Relaxed structures: HfTi2O

In HfTi2O, every Hf atom was replaced by Zr or Sn. Each began in the structure of HfTi2O, and the atoms and the lattice relaxed within its symmetry.

HfTi2O (Cmmm), relaxed in OFR2 (VASP):
{"group": "Cmmm", "cell": {"a": 4.596, "b": 8.293, "c": 2.994}, "sites": [["Hf", "2a", 0, 0, 0], ["O", "2b", 0, 0.5, 0], ["Ti", "4j", 0, 0.3272, 0.5]]}

ZrTi2O (Cmmm), relaxed in LAK (VASP):
{"group": "Cmmm", "cell": {"a": 4.75, "b": 8.498, "c": 3.059}, "sites": [["O", "2b", 0, 0.5, 0], ["Ti", "4j", 0, 0.329, 0.5], ["Zr", "2a", 0, 0, 0]]}

SnTi2O (Cmmm), unstable to distortion according to a learned potential, relaxed in r2SCAN (our DFT code):
{"group": "Cmmm", "cell": {"a": 5.574, "b": 7.68, "c": 2.939}, "sites": [["O", "2b", 0, 0.5, 0], ["Sn", "2a", 0, 0, 0], ["Ti", "4j", 0, 0.319, 0.5]]}

SnTi2O (Cmmm), unstable to distortion according to a learned potential, relaxed in LDA (VASP):
{"group": "Cmmm", "cell": {"a": 5.4, "b": 7.581, "c": 2.913}, "sites": [["O", "2b", 0, 0.5, 0], ["Sn", "2a", 0, 0, 0], ["Ti", "4j", 0, 0.3195, 0.5]]}

SnTi2O (Cmmm), unstable to distortion according to a learned potential, relaxed in LAK (VASP):
{"group": "Cmmm", "cell": {"a": 5.671, "b": 7.789, "c": 2.968}, "sites": [["O", "2b", 0, 0.5, 0], ["Sn", "2a", 0, 0, 0], ["Ti", "4j", 0, 0.318, 0.5]]}

SnTi2O (Cmmm), unstable to distortion according to a learned potential, relaxed in OFR2 (VASP):
{"group": "Cmmm", "cell": {"a": 5.522, "b": 7.648, "c": 2.932}, "sites": [["O", "2b", 0, 0.5, 0], ["Sn", "2a", 0, 0, 0], ["Ti", "4j", 0, 0.3187, 0.5]]}

SnTi2O (Cmmm), unstable to distortion according to a learned potential, relaxed in HSE06 (our DFT code):
{"group": "Cmmm", "cell": {"a": 5.561, "b": 7.636, "c": 2.929}, "sites": [["O", "2b", 0, 0.5, 0], ["Sn", "2a", 0, 0, 0], ["Ti", "4j", 0, 0.3195, 0.5]]}
